Relaxed structures: C2/m Ni3Sn4(100) on R-3m B13C2(01-12)

4 cells of Ni3Sn4(100) on 3 of B13C2(01-12), with [001] along [01-1-1]; the film is strained by +4.8% and −0.4% in the plane and −1.5% along its normal. The learned potential PET-MAD placed the film on the substrate, for up to three pairs of terminations. DFT then relaxed up to 6 Å on each side of the interface, with the rest of the substrate held and the rest of the film rigid, and the same atoms of each slab alone.

The interface (117 B, 18 C, 24 Ni and 32 Sn atoms), relaxed in r2SCAN+rVV10:
191
Lattice="5.1795 0 0 0 16.9323 0 0 0 35.84" pbc="T T F"
B 0.969 2.826 7.105
B 0.969 8.47 7.105
B 0.969 14.114 7.105
B 2.355 2.015 7.352
B 2.356 3.634 7.356
B 2.355 7.659 7.352
B 2.356 9.278 7.356
B 2.355 13.303 7.352
B 2.356 14.922 7.356
C 0.189 0.003 7.751
C 0.189 5.647 7.751
C 0.189 11.291 7.751
B 0.881 1.346 7.969
B 0.882 4.301 7.97
B 0.881 6.99 7.969
B 0.882 9.945 7.97
B 0.881 12.634 7.969
B 0.882 15.589 7.97
B 4.097 0.003 8.347
B 4.097 5.647 8.347
B 4.097 11.291 8.347
B 3.435 2.823 8.433
B 3.435 8.467 8.433
B 3.435 14.111 8.433
B 5.104 2.825 8.482
B 5.104 8.469 8.482
B 5.104 14.113 8.482
B 2.425 1.351 8.954
B 2.422 4.295 8.959
B 2.425 6.995 8.954
B 2.422 9.939 8.959
B 2.425 12.639 8.954
B 2.422 15.583 8.959
C 3.101 0.002 9.389
C 3.101 5.646 9.389
C 3.101 11.29 9.389
B 0.897 1.927 9.715
B 0.898 3.718 9.716
B 0.897 7.571 9.715
B 0.898 9.362 9.716
B 0.897 13.215 9.715
B 0.898 15.006 9.716
B 2.46 2.821 9.938
B 2.46 8.465 9.938
B 2.46 14.109 9.938
B 3.899 0.002 10.772
B 3.899 5.646 10.772
B 3.899 11.29 10.772
B 0.264 0.914 10.975
B 0.263 4.732 10.974
B 0.264 6.558 10.975
B 0.263 10.376 10.974
B 0.264 12.202 10.975
B 0.263 16.02 10.974
C 3.221 2.822 11.341
C 3.221 8.466 11.341
C 3.221 14.11 11.341
B 3.932 1.454 11.782
B 3.932 4.19 11.782
B 3.932 7.098 11.782
B 3.932 9.834 11.782
B 3.932 12.742 11.782
B 3.932 15.478 11.782
B 1.227 0 12.186
B 2.104 2.822 12.245
B 1.227 5.644 12.186
B 2.104 8.466 12.245
B 1.227 11.288 12.186
B 2.104 14.11 12.245
B 2.982 0 12.305
B 2.982 5.644 12.305
B 2.982 11.288 12.305
B 0.276 1.454 12.709
B 0.276 4.19 12.709
B 0.276 7.098 12.709
B 0.276 9.834 12.709
B 0.276 12.742 12.709
B 0.276 15.478 12.709
C 0.985 2.823 13.142
C 0.991 8.462 13.15
C 1.005 14.109 13.17
B 3.945 0.907 13.522
B 3.941 4.738 13.523
B 3.941 6.549 13.526
B 3.955 10.372 13.511
B 3.954 12.199 13.523
B 3.947 16.014 13.531
B 0.306 5.652 13.734
B 0.316 11.293 13.703
B 0.31 16.919 13.728
B 1.729 2.823 14.547
B 1.754 8.456 14.545
B 1.771 14.102 14.577
B 3.281 1.912 14.779
B 3.281 3.737 14.789
B 3.298 7.54 14.804
B 3.313 9.36 14.752
B 3.329 13.173 14.813
B 3.317 15.027 14.826
C 1.101 11.292 15.107
C 1.034 5.661 15.174
C 1.051 16.902 15.165
B 1.753 1.346 15.529
B 1.796 9.93 15.494
B 1.758 4.299 15.552
B 1.773 7.015 15.608
B 1.812 12.635 15.575
B 1.79 15.546 15.618
B 0.758 2.812 16.029
B 4.218 2.821 16.024
B 4.247 8.47 16.039
B 5.177 11.247 16.013
B 5.162 0.029 16.137
B 0.806 8.509 16.073
B 0.842 14.07 16.1
B 4.27 14.091 16.096
B 0.012 5.605 16.206
B 3.228 1.347 16.508
B 3.262 4.274 16.545
B 3.269 9.951 16.454
B 3.311 7.026 16.567
B 3.326 12.611 16.568
B 3.31 15.56 16.585
C 3.967 0.019 16.932
C 4.037 11.232 16.869
C 3.959 5.642 16.968
B 1.688 1.932 17.205
B 1.72 3.714 17.226
B 1.78 9.413 17.179
B 1.827 7.678 17.252
B 1.834 13.172 17.28
B 1.828 14.912 17.304
B 3.214 2.774 17.504
B 3.27 8.567 17.554
B 3.317 14.065 17.578
Ni 5.048 9.642 18.008
Ni 5.042 1.162 18.214
Ni 0.079 13.828 18.201
Ni 0.033 4.986 18.341
Sn 1.163 11.553 18.953
Sn 1.082 16.059 19.101
Sn 1.033 7.134 19.242
Sn 1.119 3.026 19.376
Sn 3.462 9.306 20.019
Sn 3.503 13.726 20.077
Sn 3.465 1.01 20.193
Sn 3.485 5.202 20.191
Ni 0.845 9.393 20.651
Ni 0.869 13.653 20.7
Ni 0.84 0.957 20.872
Ni 0.885 5.155 20.875
Ni 2.363 11.52 21.266
Ni 2.343 15.757 21.402
Ni 2.364 7.318 21.471
Ni 2.368 3.057 21.593
Sn 4.902 11.512 21.888
Sn 4.929 7.342 22.017
Sn 4.913 15.731 21.982
Sn 4.946 3.071 22.112
Sn 2.009 9.454 23.078
Sn 2.004 13.614 23.085
Sn 2.027 0.921 23.179
Sn 2.023 5.204 23.194
Ni 3.367 3.069 23.961
Ni 3.367 7.302 23.961
Ni 3.367 11.535 23.961
Ni 3.367 15.768 23.961
Sn 4.715 0.954 24.814
Sn 4.715 5.187 24.814
Sn 4.715 9.42 24.814
Sn 4.715 13.653 24.814
Sn 1.87 3.07 25.994
Sn 1.87 7.303 25.994
Sn 1.87 11.537 25.994
Sn 1.87 15.77 25.994
Ni 4.45 3.072 26.38
Ni 4.45 7.306 26.38
Ni 4.45 11.539 26.38
Ni 4.45 15.772 26.38
Ni 0.777 0.954 27.149
Ni 0.777 5.187 27.149
Ni 0.777 9.42 27.149
Ni 0.777 13.653 27.149
Sn 3.335 0.955 27.866
Sn 3.335 5.188 27.866
Sn 3.335 9.421 27.866
Sn 3.335 13.654 27.866
Sn 0.334 3.075 28.802
Sn 0.334 7.309 28.802
Sn 0.334 11.542 28.802
Sn 0.334 15.775 28.802

The strained slab of C2/m Ni3Sn4(100) alone (24 Ni and 32 Sn atoms), relaxed in r2SCAN+rVV10:
56
Lattice="5.1795 0 0 0 16.9323 0 0 0 24" pbc="T T F"
Ni 0.087 0.875 6.858
Ni 0.087 5.108 6.858
Ni 0.087 9.341 6.858
Ni 0.087 13.575 6.858
Sn 1.256 2.991 7.423
Sn 1.256 7.224 7.423
Sn 1.256 11.457 7.423
Sn 1.256 15.69 7.423
Sn 3.384 0.872 8.44
Sn 3.384 5.105 8.44
Sn 3.384 9.338 8.44
Sn 3.384 13.571 8.44
Ni 0.826 0.872 9.194
Ni 0.826 5.105 9.194
Ni 0.826 9.338 9.194
Ni 0.826 13.571 9.194
Ni 2.328 2.988 9.806
Ni 2.328 7.221 9.806
Ni 2.328 11.454 9.806
Ni 2.328 15.687 9.806
Sn 4.89 2.988 10.316
Sn 4.89 7.221 10.316
Sn 4.89 11.454 10.316
Sn 4.89 15.687 10.316
Sn 2.019 0.871 11.487
Sn 2.019 5.104 11.487
Sn 2.019 9.337 11.487
Sn 2.019 13.57 11.487
Ni 3.36 2.986 12.3
Ni 3.36 7.219 12.3
Ni 3.36 11.452 12.3
Ni 3.36 15.685 12.3
Sn 4.709 0.872 13.153
Sn 4.709 5.105 13.153
Sn 4.709 9.338 13.153
Sn 4.709 13.571 13.153
Sn 1.864 2.988 14.334
Sn 1.864 7.221 14.334
Sn 1.864 11.454 14.334
Sn 1.864 15.687 14.334
Ni 4.443 2.99 14.719
Ni 4.443 7.223 14.719
Ni 4.443 11.456 14.719
Ni 4.443 15.689 14.719
Ni 0.771 0.872 15.488
Ni 0.771 5.105 15.488
Ni 0.771 9.338 15.488
Ni 0.771 13.571 15.488
Sn 3.328 0.872 16.205
Sn 3.328 5.105 16.205
Sn 3.328 9.338 16.205
Sn 3.328 13.571 16.205
Sn 0.327 2.993 17.142
Sn 0.327 7.226 17.142
Sn 0.327 11.459 17.142
Sn 0.327 15.692 17.142

The interface (117 B, 18 C, 24 Ni and 32 Sn atoms), relaxed in r2SCAN+rVV10:
191
Lattice="5.1795 0 0 0 16.9323 0 0 0 35.84" pbc="T T F"
C 2.475 2.819 7.048
C 2.475 8.463 7.048
C 2.475 14.107 7.048
B 2.973 1.447 7.441
B 2.962 4.191 7.45
B 2.973 7.091 7.441
B 2.962 9.835 7.45
B 2.973 12.735 7.441
B 2.962 15.479 7.45
B 1.136 2.843 7.609
B 1.136 8.487 7.609
B 1.136 14.131 7.609
B 0.336 0 7.932
B 2.029 0.002 7.853
B 0.336 5.644 7.932
B 2.029 5.646 7.853
B 0.336 11.288 7.932
B 2.029 11.29 7.853
B 4.542 1.42 8.301
B 4.544 4.221 8.302
B 4.542 7.064 8.301
B 4.544 9.865 8.302
B 4.542 12.709 8.301
B 4.544 15.509 8.302
C 0.058 2.822 8.597
C 0.058 8.466 8.597
C 0.058 14.11 8.597
B 3.017 0.882 9.101
B 3.016 4.762 9.102
B 3.017 6.527 9.101
B 3.016 10.406 9.102
B 3.017 12.171 9.101
B 3.016 16.05 9.102
B 4.515 0 9.345
B 4.515 5.644 9.345
B 4.515 11.289 9.345
B 0.836 2.822 10.049
B 0.836 8.467 10.049
B 0.836 14.111 10.049
B 2.367 1.928 10.305
B 2.368 3.717 10.305
B 2.367 7.572 10.305
B 2.368 9.361 10.305
B 2.367 13.216 10.305
B 2.368 15.005 10.305
C 0.18 -0.001 10.702
C 0.18 5.643 10.702
C 0.18 11.287 10.702
B 0.87 1.381 11.107
B 0.871 4.261 11.107
B 0.87 7.025 11.107
B 0.871 9.905 11.107
B 0.87 12.669 11.107
B 0.871 15.55 11.107
B 3.331 2.822 11.503
B 3.331 8.466 11.503
B 3.331 14.11 11.503
B 4.209 0 11.562
B 5.086 2.822 11.622
B 4.209 5.644 11.562
B 5.086 8.466 11.622
B 4.209 11.288 11.562
B 5.086 14.11 11.622
B 2.38 1.368 12.026
B 2.38 4.276 12.026
B 2.38 7.012 12.026
B 2.38 9.92 12.026
B 2.38 12.656 12.026
B 2.38 15.564 12.026
C 3.092 0 12.466
C 3.092 5.644 12.466
C 3.092 11.288 12.466
B 0.879 1.929 12.824
B 0.879 3.715 12.824
B 0.879 7.573 12.824
B 0.879 9.359 12.824
B 0.879 13.217 12.824
B 0.879 15.003 12.824
B 2.442 2.822 13.056
B 2.442 8.466 13.056
B 2.442 14.11 13.056
B 3.873 5.643 13.873
B 3.853 11.291 13.887
B 3.854 16.928 13.887
B 0.228 0.895 14.073
B 0.251 4.733 14.077
B 0.25 6.556 14.078
B 0.228 10.391 14.072
B 0.221 12.209 14.086
B 0.221 16.01 14.087
C 3.217 2.82 14.468
C 3.212 8.466 14.471
C 3.152 14.109 14.503
B 3.907 1.437 14.91
B 3.921 4.188 14.876
B 3.918 7.099 14.877
B 3.906 9.849 14.909
B 3.875 12.731 14.915
B 3.875 15.487 14.915
B 2.059 2.795 15.295
B 1.238 5.643 15.305
B 2.053 8.495 15.3
B 1.204 11.306 15.323
B 1.204 16.911 15.324
B 2.911 0.004 15.409
B 2.935 5.643 15.383
B 2.91 11.283 15.409
B 2.006 14.108 15.37
B 0.241 1.422 15.799
B 0.262 4.199 15.783
B 0.259 7.086 15.784
B 0.239 9.867 15.794
B 0.208 12.727 15.797
B 0.208 15.49 15.797
C 0.961 2.823 16.233
C 0.954 8.462 16.238
C 0.868 14.109 16.276
B 3.918 4.75 16.597
B 3.919 6.533 16.599
B 3.887 12.183 16.644
B 3.888 16.033 16.643
B 3.893 0.892 16.654
B 0.263 5.644 16.745
B 3.895 10.395 16.653
B 0.233 11.316 16.812
B 0.233 16.9 16.811
B 1.938 2.817 17.499
B 1.938 8.467 17.499
B 1.661 14.107 17.642
B 3.166 13.247 17.812
B 3.169 14.964 17.81
B 3.412 1.974 17.9
B 3.253 3.795 17.869
B 3.274 7.51 17.852
B 3.418 9.3 17.894
Ni 0.33 1.608 18.084
Ni 0.337 9.642 18.058
Ni 4.923 14.101 18.422
Ni 4.446 5.615 18.457
Sn 1.272 12.011 18.957
Sn 1.273 16.183 18.963
Sn 0.916 7.434 19.246
Sn 0.902 3.804 19.262
Sn 3.285 1.453 20.164
Sn 3.279 9.796 20.161
Sn 3.334 14.091 20.347
Sn 3.127 5.614 20.495
Ni 0.654 9.844 20.741
Ni 0.657 1.402 20.752
Ni 0.695 14.091 20.797
Ni 0.51 5.623 20.959
Ni 2.152 11.954 21.431
Ni 2.156 16.227 21.433
Ni 2.061 3.487 21.617
Ni 2.06 7.753 21.612
Sn 4.732 11.915 21.991
Sn 4.733 16.261 21.994
Sn 4.67 3.417 22.096
Sn 4.668 7.829 22.087
Sn 1.782 1.361 23.178
Sn 1.78 9.881 23.171
Sn 1.756 14.087 23.19
Sn 1.751 5.624 23.281
Ni 3.124 3.504 24.014
Ni 3.124 7.737 24.014
Ni 3.124 11.97 24.014
Ni 3.124 16.203 24.014
Sn 4.472 1.39 24.867
Sn 4.472 5.622 24.867
Sn 4.472 9.856 24.867
Sn 4.472 14.089 24.867
Sn 1.628 3.506 26.047
Sn 1.628 7.739 26.047
Sn 1.628 11.972 26.047
Sn 1.628 16.205 26.047
Ni 4.207 3.508 26.433
Ni 4.207 7.741 26.433
Ni 4.207 11.974 26.433
Ni 4.207 16.207 26.433
Ni 0.535 1.39 27.201
Ni 0.535 5.622 27.201
Ni 0.535 9.856 27.201
Ni 0.535 14.089 27.201
Sn 3.092 1.39 27.919
Sn 3.092 5.623 27.919
Sn 3.092 9.856 27.919
Sn 3.092 14.089 27.919
Sn 0.091 3.511 28.855
Sn 0.091 7.744 28.855
Sn 0.091 11.977 28.855
Sn 0.091 16.21 28.855

The interface (117 B, 18 C, 24 Ni and 32 Sn atoms), relaxed in r2SCAN+rVV10:
191
Lattice="5.1795 0 0 0 16.9323 0 0 0 35.84" pbc="T T F"
B 0.969 2.826 7.06
B 0.969 8.47 7.06
B 0.969 14.114 7.06
B 2.355 2.015 7.307
B 2.356 3.634 7.311
B 2.355 7.659 7.307
B 2.356 9.278 7.311
B 2.355 13.303 7.307
B 2.356 14.922 7.311
C 0.189 0.003 7.706
C 0.189 5.647 7.706
C 0.189 11.291 7.706
B 0.881 1.346 7.925
B 0.882 4.301 7.925
B 0.881 6.99 7.925
B 0.882 9.945 7.925
B 0.881 12.634 7.925
B 0.882 15.589 7.925
B 4.097 0.003 8.303
B 4.097 5.647 8.303
B 4.097 11.291 8.303
B 3.435 2.823 8.388
B 5.104 2.825 8.438
B 3.435 8.467 8.388
B 5.104 8.469 8.438
B 3.435 14.111 8.388
B 5.104 14.113 8.438
B 2.425 1.351 8.909
B 2.422 4.295 8.915
B 2.425 6.995 8.909
B 2.422 9.939 8.915
B 2.425 12.639 8.909
B 2.422 15.583 8.915
C 3.101 0.002 9.344
C 3.101 5.646 9.344
C 3.101 11.29 9.344
B 0.897 1.927 9.671
B 0.898 3.718 9.672
B 0.897 7.571 9.671
B 0.898 9.362 9.672
B 0.897 13.215 9.671
B 0.898 15.006 9.672
B 2.46 2.821 9.893
B 2.46 8.465 9.893
B 2.46 14.109 9.893
B 3.899 0.002 10.727
B 3.899 5.646 10.727
B 3.899 11.29 10.727
B 0.264 0.914 10.931
B 0.263 4.732 10.93
B 0.264 6.558 10.931
B 0.263 10.376 10.93
B 0.264 12.202 10.931
B 0.263 16.02 10.93
C 3.221 2.822 11.297
C 3.221 8.466 11.297
C 3.221 14.11 11.297
B 3.932 1.454 11.737
B 3.932 4.19 11.737
B 3.932 7.098 11.737
B 3.932 9.834 11.737
B 3.932 12.742 11.737
B 3.932 15.478 11.737
B 1.227 0 12.141
B 1.227 5.644 12.141
B 1.227 11.288 12.141
B 2.104 2.822 12.201
B 2.104 8.466 12.201
B 2.104 14.11 12.201
B 2.982 0 12.26
B 2.982 5.644 12.26
B 2.982 11.288 12.26
B 0.276 1.454 12.664
B 0.276 4.19 12.664
B 0.276 7.098 12.664
B 0.276 9.834 12.664
B 0.276 12.742 12.664
B 0.276 15.478 12.664
C 0.988 2.818 13.102
C 1.011 8.466 13.139
C 0.988 14.114 13.102
B 3.938 0.914 13.472
B 3.946 4.729 13.49
B 3.954 6.55 13.479
B 3.955 10.382 13.479
B 3.946 12.204 13.49
B 3.938 16.018 13.472
B 0.308 0 13.646
B 0.326 5.647 13.673
B 0.326 11.286 13.673
B 1.727 2.81 14.514
B 1.8 8.466 14.55
B 1.727 14.122 14.515
B 3.282 1.91 14.745
B 3.282 15.022 14.745
B 3.278 3.709 14.762
B 3.342 7.554 14.76
B 3.342 9.377 14.76
B 3.278 13.223 14.762
C 1.083 0 15.039
C 1.111 5.662 15.102
C 1.111 11.27 15.103
B 1.758 1.343 15.503
B 1.755 4.263 15.518
B 1.755 12.669 15.518
B 1.758 15.59 15.503
B 1.837 7.007 15.584
B 1.837 9.925 15.584
B 5.022 0 15.744
B 5.076 5.625 15.851
B 5.076 11.307 15.852
B 0.744 2.785 15.998
B 4.223 2.799 16.01
B 4.346 8.466 15.988
B 0.745 14.147 15.998
B 4.223 14.133 16.01
B 0.891 8.466 16.087
B 3.278 1.36 16.465
B 3.237 4.228 16.497
B 3.375 6.985 16.498
B 3.375 9.947 16.497
B 3.237 12.704 16.497
B 3.278 15.573 16.465
C 4.016 0 16.781
C 4.023 5.569 16.826
C 4.022 11.363 16.826
B 1.734 1.88 17.175
B 1.711 3.613 17.212
B 1.711 13.319 17.212
B 1.734 15.052 17.175
B 1.92 7.551 17.316
B 1.92 9.381 17.315
B 3.166 2.767 17.508
B 3.399 8.466 17.47
B 3.167 14.166 17.508
Sn 0.476 0 18.372
Sn 0.207 4.877 18.44
Sn 0.207 12.056 18.44
Sn 0.217 8.466 18.75
Ni 1.909 2.127 19.192
Ni 1.909 14.805 19.192
Ni 1.732 6.575 19.353
Ni 1.732 10.358 19.353
Sn 3.241 0 20.117
Sn 3.143 4.234 20.108
Sn 3.142 12.698 20.108
Sn 3.001 8.466 20.416
Sn 0.241 2.117 21.188
Sn 0.241 14.815 21.188
Sn 0.193 6.307 21.37
Sn 0.193 10.625 21.37
Ni 2.834 2.129 21.711
Ni 2.834 14.803 21.711
Ni 2.777 6.298 21.779
Ni 2.777 10.635 21.78
Ni 4.271 0 22.596
Ni 4.268 4.224 22.607
Ni 4.268 12.708 22.607
Ni 4.276 8.466 22.655
Sn 1.678 0 22.993
Sn 1.694 4.176 23.06
Sn 1.694 12.756 23.06
Sn 1.699 8.466 23.156
Sn 3.941 2.116 24.243
Sn 3.941 6.35 24.243
Sn 3.941 10.583 24.243
Sn 3.941 14.816 24.243
Ni 0.122 0 25.036
Ni 0.122 4.233 25.036
Ni 0.122 8.466 25.036
Ni 0.122 12.699 25.036
Sn 1.471 2.115 25.834
Sn 1.471 6.348 25.834
Sn 1.471 10.581 25.834
Sn 1.471 14.814 25.834
Sn 3.872 4.228 27.195
Sn 3.872 8.461 27.195
Sn 3.872 12.694 27.195
Sn 3.872 16.927 27.195
Ni 1.272 -0.001 27.414
Ni 1.272 4.232 27.414
Ni 1.272 8.465 27.414
Ni 1.272 12.698 27.414
Ni 2.781 2.111 28.059
Ni 2.781 6.344 28.059
Ni 2.781 10.578 28.059
Ni 2.781 14.811 28.059
Sn 0.284 2.114 28.811
Sn 0.284 6.347 28.811
Sn 0.284 10.58 28.811
Sn 0.284 14.813 28.811

The strained slab of C2/m Ni3Sn4(100) alone (24 Ni and 32 Sn atoms), relaxed in r2SCAN+rVV10:
56
Lattice="5.1795 0 0 0 16.9323 0 0 0 24" pbc="T T F"
Sn 0.656 0 6.897
Sn 0.656 4.233 6.897
Sn 0.656 8.466 6.897
Sn 0.656 12.699 6.897
Ni 1.803 2.116 7.759
Ni 1.803 6.35 7.759
Ni 1.803 10.583 7.759
Ni 1.803 14.816 7.759
Sn 3.303 0 8.415
Sn 3.303 4.233 8.415
Sn 3.303 8.466 8.415
Sn 3.303 12.699 8.415
Sn 0.244 2.116 9.649
Sn 0.244 6.349 9.649
Sn 0.244 10.582 9.649
Sn 0.244 14.815 9.649
Ni 2.874 2.116 10.068
Ni 2.874 6.349 10.068
Ni 2.874 10.582 10.068
Ni 2.874 14.815 10.068
Ni 4.312 -0.001 10.939
Ni 4.312 4.232 10.939
Ni 4.312 8.466 10.939
Ni 4.312 12.699 10.939
Sn 1.761 0 11.364
Sn 1.761 4.233 11.364
Sn 1.761 8.466 11.364
Sn 1.761 12.699 11.364
Sn 4 2.116 12.556
Sn 4 6.349 12.556
Sn 4 10.582 12.556
Sn 4 14.815 12.556
Ni 0.181 -0.001 13.348
Ni 0.181 4.232 13.348
Ni 0.181 8.465 13.348
Ni 0.181 12.698 13.348
Sn 1.53 2.115 14.147
Sn 1.53 6.348 14.147
Sn 1.53 10.581 14.147
Sn 1.53 14.814 14.147
Sn 3.93 4.227 15.508
Sn 3.93 8.46 15.508
Sn 3.93 12.693 15.508
Sn 3.93 16.926 15.508
Ni 1.331 -0.001 15.726
Ni 1.331 4.232 15.726
Ni 1.331 8.465 15.726
Ni 1.331 12.698 15.726
Ni 2.84 2.111 16.372
Ni 2.84 6.344 16.372
Ni 2.84 10.577 16.372
Ni 2.84 14.81 16.372
Sn 0.343 2.114 17.124
Sn 0.343 6.347 17.124
Sn 0.343 10.58 17.124
Sn 0.343 14.813 17.124
